Relaxed structures from a DFT study of the Σ99 (557)[1-10] symmetric tilt grain boundary in fcc Al

They can include metastable forms and reference structures, such as a clean host or a free molecule. Learned potentials proposed many of the starting structures, and made any amorphous part.

One form of the boundary (Al70), relaxed in r2SCAN:
70
Lattice="2.8246 0 0 1.4123 14.0524 0 0 0 28.7594" pbc="T T T"
Al 1.412 9.484 0.159
Al 2.825 7.056 0.614
Al 1.412 4.662 1.063
Al 2.825 2.24 1.528
Al 2.825 13.939 1.885
Al 1.412 11.512 2.066
Al 2.825 9.029 2.577
Al 1.412 6.71 3.078
Al 2.825 4.212 3.453
Al 1.412 1.881 4.181
Al 2.825 11.055 4.335
Al 1.412 13.48 4.273
Al 2.825 7.847 5.449
Al 1.412 5.389 5.468
Al 1.412 10.098 6.384
Al 2.825 12.594 6.617
Al 2.825 0.976 6.657
Al 1.412 3.291 7.235
Al 2.825 5.743 7.776
Al 1.412 8.094 8.168
Al 2.825 10.542 8.693
Al 1.412 12.966 8.986
Al 1.412 1.293 9.234
Al 2.825 3.708 9.691
Al 1.412 6.124 10.182
Al 2.825 8.536 10.607
Al 1.412 10.97 11.051
Al 2.825 13.378 11.393
Al 2.825 1.721 11.686
Al 1.412 4.129 12.128
Al 2.825 6.556 12.587
Al 1.412 8.98 13.02
Al 2.825 11.391 13.46
Al 1.412 13.789 13.813
Al 1.412 2.127 14.1
Al 2.825 4.568 14.539
Al 1.412 6.996 14.993
Al 2.825 9.391 15.442
Al 1.412 11.812 15.908
Al 1.412 0.114 16.265
Al 2.825 2.54 16.446
Al 1.412 5.023 16.957
Al 2.825 7.343 17.458
Al 1.412 9.84 17.833
Al 2.825 12.172 18.561
Al 2.825 0.572 18.652
Al 1.412 2.998 18.714
Al 1.412 6.206 19.829
Al 2.825 8.663 19.848
Al 2.825 3.954 20.763
Al 1.412 1.458 20.997
Al 1.412 13.076 21.037
Al 2.825 10.762 21.615
Al 1.412 8.309 22.156
Al 2.825 5.958 22.548
Al 1.412 3.51 23.072
Al 2.825 1.086 23.365
Al 2.825 12.76 23.614
Al 1.412 10.344 24.07
Al 2.825 7.929 24.562
Al 1.412 5.517 24.986
Al 2.825 3.082 25.431
Al 1.412 0.675 25.772
Al 1.412 12.331 26.066
Al 2.825 9.923 26.508
Al 1.412 7.497 26.967
Al 2.825 5.073 27.4
Al 1.412 2.661 27.84
Al 2.825 0.263 28.192
Al 2.825 11.926 28.48

One form of the boundary (Al68), relaxed in r2SCAN:
68
Lattice="2.8246 0 0 1.4123 14.0524 0 0 0 27.8486" pbc="T T T"
Al 2.825 9.98 0.308
Al 1.413 7.568 0.642
Al 2.825 5.152 0.924
Al 1.413 2.722 1.356
Al 2.825 0.316 1.785
Al 2.825 11.959 2.304
Al 1.412 9.545 2.758
Al 2.825 7.156 3.014
Al 1.412 4.728 3.266
Al 2.824 2.28 3.799
Al 2.824 13.989 4.19
Al 1.412 11.546 4.765
Al 2.825 9.217 5.311
Al 1.413 6.776 5.359
Al 2.824 4.295 5.56
Al 1.412 13.687 6.496
Al 1.411 2.092 6.576
Al 1.41 5.202 7.62
Al 2.823 7.64 7.677
Al 1.411 10.102 7.775
Al 2.824 12.446 8.479
Al 2.823 0.885 8.913
Al 1.411 3.199 9.399
Al 2.823 5.673 9.876
Al 1.411 8.105 10.045
Al 2.823 10.472 10.407
Al 1.411 12.888 10.877
Al 1.412 1.23 11.367
Al 2.824 3.647 11.808
Al 1.411 6.077 12.201
Al 2.824 8.485 12.466
Al 1.412 10.895 12.852
Al 2.824 13.3 13.301
Al 2.824 1.671 13.784
Al 1.412 4.073 14.232
Al 2.824 6.484 14.566
Al 1.412 8.9 14.848
Al 2.824 11.33 15.28
Al 1.412 13.737 15.709
Al 1.412 2.094 16.229
Al 2.825 4.507 16.682
Al 1.412 6.896 16.938
Al 2.825 9.324 17.19
Al 1.413 11.773 17.724
Al 1.413 0.063 18.115
Al 2.825 2.506 18.689
Al 1.412 4.836 19.236
Al 2.824 7.277 19.283
Al 1.413 9.758 19.484
Al 2.825 0.365 20.42
Al 2.826 11.961 20.5
Al 2.827 8.851 21.544
Al 1.414 6.412 21.602
Al 2.826 3.95 21.699
Al 1.413 1.607 22.403
Al 1.414 13.167 22.837
Al 2.826 10.853 23.323
Al 1.414 8.38 23.801
Al 2.826 5.948 23.969
Al 1.413 3.581 24.332
Al 2.826 1.165 24.802
Al 2.825 12.823 25.291
Al 1.413 10.405 25.733
Al 2.826 7.975 26.126
Al 1.413 5.568 26.39
Al 2.825 3.157 26.777
Al 1.413 0.752 27.225
Al 1.413 12.381 27.709

One form of the boundary (Al68), relaxed in r2SCAN:
68
Lattice="2.8246 0 0 1.4123 14.0524 0 0 0 27.8486" pbc="T T T"
Al 1.413 8.9 0.346
Al 2.826 6.484 0.628
Al 1.413 4.073 0.961
Al 2.825 1.671 1.409
Al 2.825 13.3 1.892
Al 1.413 10.895 2.341
Al 2.826 8.485 2.728
Al 1.413 6.077 2.992
Al 2.826 3.647 3.385
Al 1.413 1.23 3.827
Al 1.413 12.888 4.316
Al 2.826 10.472 4.786
Al 1.414 8.105 5.149
Al 2.826 5.673 5.317
Al 1.414 3.199 5.795
Al 2.826 0.885 6.281
Al 2.826 12.446 6.715
Al 1.414 10.102 7.419
Al 2.826 7.641 7.516
Al 1.415 5.202 7.574
Al 1.414 2.092 8.618
Al 1.413 13.687 8.698
Al 2.826 4.295 9.634
Al 1.412 6.776 9.835
Al 2.824 9.217 9.882
Al 1.413 11.546 10.428
Al 2.825 13.989 11.003
Al 2.825 2.28 11.394
Al 1.413 4.728 11.928
Al 2.825 7.156 12.18
Al 1.412 9.545 12.436
Al 2.824 11.959 12.889
Al 2.824 0.316 13.409
Al 1.412 2.722 13.838
Al 2.824 5.152 14.27
Al 1.411 7.568 14.552
Al 2.824 9.98 14.886
Al 1.411 12.381 15.334
Al 1.412 0.752 15.817
Al 2.824 3.157 16.266
Al 1.411 5.567 16.652
Al 2.824 7.975 16.917
Al 1.411 10.405 17.31
Al 2.824 12.823 17.751
Al 2.824 1.165 18.241
Al 1.411 3.581 18.711
Al 2.823 5.947 19.073
Al 1.411 8.38 19.242
Al 2.823 10.853 19.719
Al 1.411 13.167 20.205
Al 1.411 1.606 20.639
Al 2.823 3.95 21.343
Al 1.411 6.412 21.441
Al 2.822 8.851 21.498
Al 2.823 11.96 22.542
Al 2.824 0.365 22.622
Al 1.411 9.758 23.558
Al 1.413 4.836 23.807
Al 2.825 7.277 23.759
Al 2.824 2.506 24.353
Al 1.412 0.063 24.927
Al 1.412 11.772 25.318
Al 2.824 9.324 25.852
Al 1.412 6.896 26.104
Al 2.825 4.507 26.36
Al 1.413 2.094 26.813
Al 1.413 13.737 27.333
Al 2.825 11.33 27.762

One form of the boundary (Al138), relaxed in r2SCAN:
138
Lattice="5.6493 0 0 -1.4123 14.0524 0 0 0 28.5231" pbc="T T T"
Al 0 9.957 0.1
Al 2.824 9.961 0.122
Al 1.409 7.535 0.545
Al 4.238 7.536 0.544
Al -0.001 5.128 0.936
Al 2.823 5.117 0.928
Al 1.413 2.698 1.364
Al 4.238 2.705 1.357
Al -0.005 0.299 1.731
Al 2.828 0.3 1.731
Al 0 11.962 2.062
Al 2.824 11.952 2.113
Al 1.402 9.512 2.533
Al 4.243 9.515 2.533
Al 2.825 7.096 2.942
Al -0.001 7.133 2.982
Al 1.409 4.703 3.331
Al 4.238 4.701 3.327
Al -0.004 2.261 3.8
Al 2.825 2.265 3.801
Al -0.001 13.978 4.169
Al 2.823 13.961 4.178
Al 1.353 11.532 4.444
Al 4.294 11.534 4.443
Al 2.821 9.058 4.939
Al -0.003 9.163 5.154
Al 1.404 6.735 5.391
Al 4.24 6.739 5.389
Al -0.006 4.222 5.682
Al 2.826 4.228 5.679
Al 1.41 1.938 6.516
Al 4.235 1.886 6.484
Al 1.381 13.491 6.54
Al 4.263 13.492 6.54
Al 2.826 11.164 6.576
Al 1.409 5.277 7.722
Al 4.235 5.281 7.726
Al -0.001 7.714 7.755
Al 2.822 7.723 7.763
Al 1.362 10.035 8.441
Al 4.286 10.034 8.438
Al -0.002 12.487 8.747
Al 2.824 12.539 8.838
Al -0.002 0.91 8.947
Al 2.823 0.91 8.946
Al 1.412 3.225 9.493
Al 4.234 3.222 9.501
Al -0.001 5.689 10.019
Al 2.823 5.692 10.017
Al 1.409 8.063 10.347
Al 4.237 8.065 10.343
Al -0.001 10.491 10.832
Al 2.824 10.489 10.799
Al 1.402 12.919 11.161
Al 4.248 12.918 11.162
Al 1.412 1.249 11.49
Al 4.237 1.243 11.494
Al 0 3.668 11.938
Al 2.823 3.665 11.937
Al 1.413 6.087 12.406
Al 4.235 6.089 12.397
Al 0 8.493 12.782
Al 2.825 8.499 12.772
Al 1.417 10.924 13.204
Al 4.234 10.922 13.206
Al 0 13.331 13.578
Al 2.824 13.333 13.576
Al 0.004 1.682 13.929
Al 2.82 1.683 13.929
Al 1.413 4.091 14.384
Al 4.237 4.096 14.361
Al -0.001 6.516 14.806
Al 2.828 6.517 14.806
Al 1.413 8.935 15.19
Al 4.238 8.925 15.198
Al -0.001 11.348 15.619
Al 2.824 11.354 15.625
Al 1.409 13.752 15.992
Al 4.242 13.754 15.992
Al 4.237 2.091 16.324
Al 1.413 2.101 16.375
Al -0.006 4.538 16.795
Al 2.834 4.541 16.795
Al 4.238 6.92 17.243
Al 1.412 6.957 17.203
Al 2.828 9.35 17.592
Al -0.001 9.352 17.588
Al 1.412 11.788 18.062
Al 4.241 11.791 18.062
Al 1.414 0.092 18.44
Al 4.238 0.074 18.43
Al -0.057 2.519 18.705
Al 2.884 2.52 18.706
Al 1.416 4.994 19.201
Al 4.24 4.889 19.415
Al -0.003 7.313 19.651
Al 2.833 7.318 19.653
Al 1.411 9.824 19.941
Al 4.243 9.831 19.943
Al 0.002 12.166 20.746
Al -0.026 0.56 20.802
Al 2.856 0.562 20.802
Al 1.411 2.889 20.837
Al 2.827 12.115 20.777
Al 1.415 6.33 22.024
Al 4.238 6.338 22.017
Al 0.002 8.771 21.988
Al 2.828 8.775 21.984
Al -0.049 4.018 22.7
Al 2.875 4.017 22.703
Al 4.239 1.565 23.008
Al 1.413 1.513 23.1
Al 1.414 13.143 23.207
Al 4.238 13.142 23.208
Al 0.003 10.83 23.763
Al 2.825 10.827 23.755
Al 1.414 8.36 24.278
Al 4.238 8.363 24.281
Al 0 5.988 24.605
Al 2.828 5.989 24.608
Al 1.413 3.563 25.061
Al 4.238 3.561 25.093
Al -0.011 1.135 25.424
Al 2.835 1.134 25.423
Al 0 12.81 25.756
Al 2.825 12.804 25.751
Al 1.414 10.387 26.199
Al 4.237 10.385 26.199
Al 0.002 7.963 26.658
Al 2.824 7.966 26.668
Al 1.412 5.554 27.033
Al 4.237 5.559 27.043
Al 0.003 3.131 27.468
Al 2.82 3.128 27.465
Al 1.413 0.72 27.837
Al 4.237 0.722 27.84
Al 1.417 12.369 28.191
Al 4.233 12.37 28.191

One form of the boundary (Al66), relaxed in r2SCAN:
66
Lattice="2.8246 0 0 1.4123 14.0524 0 0 0 27.3281" pbc="T T T"
Al 3.531 8.555 0.219
Al 2.118 6.126 0.652
Al 0.706 3.721 1.064
Al 2.118 1.323 1.473
Al 2.118 12.962 1.904
Al 3.531 10.551 2.243
Al 2.118 8.134 2.595
Al 0.706 5.716 3.057
Al 2.118 3.3 3.517
Al 0.706 0.918 3.894
Al 3.531 12.526 4.321
Al 2.118 10.138 4.649
Al 3.531 7.805 4.963
Al 2.118 5.3 5.459
Al 0.706 2.929 6.066
Al 2.118 0.451 6.234
Al 2.118 11.936 6.747
Al 0.706 6.694 7.346
Al 2.118 9.155 7.322
Al 2.118 2.303 8.512
Al 2.118 13.965 8.505
Al 0.706 4.621 9.075
Al 2.118 7.104 9.608
Al 3.531 9.529 9.772
Al 2.118 11.869 10.223
Al 2.118 0.259 10.802
Al 0.706 2.641 11.056
Al 2.118 5.072 11.495
Al 3.531 7.522 11.932
Al 2.118 9.91 12.282
Al 3.531 12.305 12.702
Al 0.706 0.67 13.168
Al 2.118 3.078 13.486
Al 0.706 5.497 13.883
Al 2.118 7.927 14.316
Al 3.531 10.332 14.728
Al 2.118 12.729 15.137
Al 2.118 1.09 15.568
Al 0.706 3.501 15.907
Al 2.118 5.919 16.259
Al 3.531 8.336 16.721
Al 2.118 10.752 17.182
Al 3.531 13.135 17.559
Al 0.706 1.526 17.986
Al 2.118 3.915 18.314
Al 0.706 6.247 18.627
Al 2.118 8.752 19.123
Al 3.531 11.123 19.73
Al 2.118 13.601 19.899
Al 2.118 2.116 20.411
Al 2.118 4.898 20.986
Al 3.531 7.358 21.01
Al 2.118 0.088 22.169
Al 2.118 11.749 22.176
Al 3.531 9.431 22.739
Al 2.118 6.948 23.272
Al 0.706 4.524 23.436
Al 2.118 2.183 23.887
Al 2.118 13.793 24.466
Al 3.531 11.412 24.72
Al 2.118 8.981 25.159
Al 0.706 6.531 25.597
Al 2.118 4.142 25.946
Al 0.706 1.747 26.366
Al 3.531 13.382 26.832
Al 2.118 10.974 27.15

One form of the boundary (Al70), relaxed in r2SCAN:
70
Lattice="2.8246 0 0 1.4123 14.0524 0 0 0 28.7867" pbc="T T T"
Al 3.531 8.741 0.113
Al 2.118 6.297 0.673
Al 0.706 3.868 1.182
Al 2.118 1.482 1.567
Al 2.118 13.155 1.75
Al 3.531 10.757 2.013
Al 2.118 8.303 2.525
Al 0.706 5.859 3.103
Al 2.118 3.495 3.662
Al 0.706 1.141 4.029
Al 3.531 12.791 4.153
Al 2.118 10.361 4.336
Al 3.531 7.862 4.926
Al 2.118 5.507 5.624
Al 0.706 3.149 6.292
Al 2.118 0.701 6.447
Al 2.118 12.341 6.518
Al 3.531 9.949 6.576
Al 0.706 6.755 7.686
Al 2.118 9.006 8.589
Al 2.118 2.313 8.817
Al 3.531 11.488 8.84
Al 2.118 13.93 8.846
Al 0.706 4.59 9.52
Al 2.118 6.916 10.23
Al 3.531 9.373 10.861
Al 2.118 11.781 11.185
Al 2.118 0.126 11.277
Al 0.706 2.507 11.482
Al 2.118 4.888 12.055
Al 3.531 7.317 12.651
Al 2.118 9.771 13.19
Al 3.531 12.193 13.546
Al 0.706 0.527 13.713
Al 2.118 2.902 13.996
Al 0.706 5.312 14.507
Al 2.118 7.755 15.066
Al 3.531 10.184 15.575
Al 2.118 12.57 15.96
Al 2.118 0.898 16.143
Al 0.706 3.295 16.406
Al 2.118 5.75 16.918
Al 3.531 8.193 17.497
Al 2.118 10.557 18.055
Al 3.531 12.911 18.423
Al 0.706 1.261 18.546
Al 2.118 3.692 18.729
Al 0.706 6.19 19.319
Al 2.118 8.546 20.017
Al 3.531 10.903 20.685
Al 2.118 13.352 20.84
Al 2.118 1.711 20.912
Al 0.706 4.103 20.969
Al 3.531 7.297 22.079
Al 2.118 5.046 22.982
Al 2.118 0.122 23.239
Al 0.706 2.564 23.233
Al 2.118 11.739 23.21
Al 3.531 9.462 23.913
Al 2.118 7.137 24.624
Al 0.706 4.68 25.254
Al 2.118 2.271 25.579
Al 2.118 13.926 25.67
Al 3.531 11.545 25.876
Al 2.118 9.164 26.449
Al 0.706 6.735 27.045
Al 2.118 4.281 27.584
Al 0.706 1.86 27.94
Al 3.531 13.526 28.106
Al 2.118 11.151 28.39

The cleaved cell (Al70), relaxed in r2SCAN with forces of up to 0.15 eV/Å left:
70
Lattice="2.8246 0 0 1.4123 14.0524 0 0 0 41.7594" pbc="T T F"
Al 1.414 5.424 6.906
Al 2.827 7.79 7.297
Al 1.414 10.162 7.7
Al 2.827 12.54 8.065
Al 2.827 0.873 8.404
Al 1.414 3.278 8.698
Al 2.827 5.747 9.294
Al 1.414 8.156 9.715
Al 2.827 10.558 10.117
Al 1.414 12.952 10.474
Al 1.414 1.307 10.812
Al 2.827 3.709 11.169
Al 1.414 6.129 11.668
Al 2.827 8.55 12.116
Al 1.414 10.975 12.536
Al 2.827 13.373 12.909
Al 2.827 1.727 13.247
Al 1.414 4.135 13.651
Al 2.827 6.543 14.119
Al 1.414 8.965 14.533
Al 2.827 11.366 14.97
Al 1.414 13.768 15.339
Al 1.414 2.111 15.65
Al 2.827 4.546 16.087
Al 1.414 6.976 16.539
Al 2.827 9.374 16.968
Al 1.414 11.786 17.444
Al 1.414 0.091 17.791
Al 2.827 2.511 17.985
Al 1.414 4.994 18.507
Al 2.827 7.315 18.982
Al 1.414 9.803 19.357
Al 2.827 12.125 20.09
Al 2.827 0.521 20.175
Al 1.414 2.935 20.235
Al 1.414 6.204 21.361
Al 2.827 8.644 21.378
Al 2.827 3.939 22.264
Al 1.414 1.434 22.518
Al 1.414 13.059 22.572
Al 2.827 10.747 23.135
Al 1.414 8.308 23.679
Al 2.827 5.959 24.052
Al 1.414 3.517 24.574
Al 2.827 1.09 24.866
Al 2.827 12.759 25.117
Al 1.414 10.344 25.592
Al 2.827 7.949 26.087
Al 1.414 5.537 26.502
Al 2.827 3.104 26.932
Al 1.414 0.679 27.266
Al 1.414 12.331 27.603
Al 2.827 9.944 28.077
Al 1.414 7.542 28.516
Al 2.827 5.131 28.915
Al 1.414 2.709 29.312
Al 2.827 0.281 29.677
Al 2.827 11.924 30.083
Al 1.414 9.51 30.578
Al 2.827 7.111 30.964
Al 1.414 4.699 31.337
Al 2.827 2.3 31.713
Al 2.827 13.947 32.07
Al 1.414 11.538 32.468
Al 2.827 9.075 33.055
Al 1.414 6.676 33.377
Al 2.827 4.283 33.752
Al 1.414 1.905 34.125
Al 1.414 13.574 34.482
Al 2.827 11.207 34.854

The cleaved cell (Al70), relaxed in r2SCAN with forces of up to 0.16 eV/Å left:
70
Lattice="2.8246 0 0 1.4123 14.0524 0 0 0 41.7594" pbc="T T F"
Al 1.414 10.236 6.822
Al 2.827 12.594 7.213
Al 2.827 0.926 7.559
Al 1.414 3.306 7.922
Al 2.827 5.688 8.315
Al 1.414 8.095 8.615
Al 2.827 10.554 9.214
Al 1.414 12.964 9.621
Al 1.414 1.319 9.966
Al 2.827 3.718 10.341
Al 1.414 6.128 10.715
Al 2.827 8.527 11.103
Al 1.414 10.951 11.606
Al 2.827 13.36 12.021
Al 2.827 1.729 12.368
Al 1.414 4.157 12.76
Al 2.827 6.57 13.167
Al 1.414 8.967 13.594
Al 2.827 11.361 14.07
Al 1.414 13.761 14.461
Al 1.414 2.12 14.747
Al 2.827 4.564 15.152
Al 1.414 6.99 15.604
Al 2.827 9.378 16.062
Al 1.414 11.789 16.565
Al 1.414 0.093 16.913
Al 2.827 2.521 17.082
Al 1.414 4.996 17.57
Al 2.827 7.315 18.047
Al 1.414 9.804 18.471
Al 2.827 12.143 19.192
Al 2.827 0.541 19.287
Al 1.414 2.97 19.337
Al 1.414 6.106 20.351
Al 2.827 8.562 20.459
Al 2.827 3.916 21.399
Al 1.414 1.437 21.627
Al 1.414 13.058 21.677
Al 2.827 10.732 22.182
Al 1.414 8.295 22.767
Al 2.827 5.946 23.14
Al 1.414 3.498 23.698
Al 2.827 1.086 23.99
Al 2.827 12.751 24.215
Al 1.414 10.345 24.658
Al 2.827 7.932 25.166
Al 1.414 5.505 25.59
Al 2.827 3.077 26.057
Al 1.414 0.662 26.395
Al 1.414 12.317 26.709
Al 2.827 9.923 27.124
Al 1.414 7.489 27.577
Al 2.827 5.074 28.037
Al 1.414 2.671 28.462
Al 2.827 0.26 28.815
Al 2.827 11.899 29.173
Al 1.414 9.491 29.542
Al 2.827 7.062 30
Al 1.414 4.661 30.544
Al 2.827 2.267 30.902
Al 2.827 13.898 31.244
Al 1.414 11.502 31.592
Al 2.827 9.126 31.914
Al 1.414 6.761 32.399
Al 2.827 4.25 33.046
Al 1.414 1.798 33.309
Al 1.414 13.425 33.663
Al 2.827 11.014 34.006
Al 2.827 8.262 34.493
Al 1.414 5.879 34.937
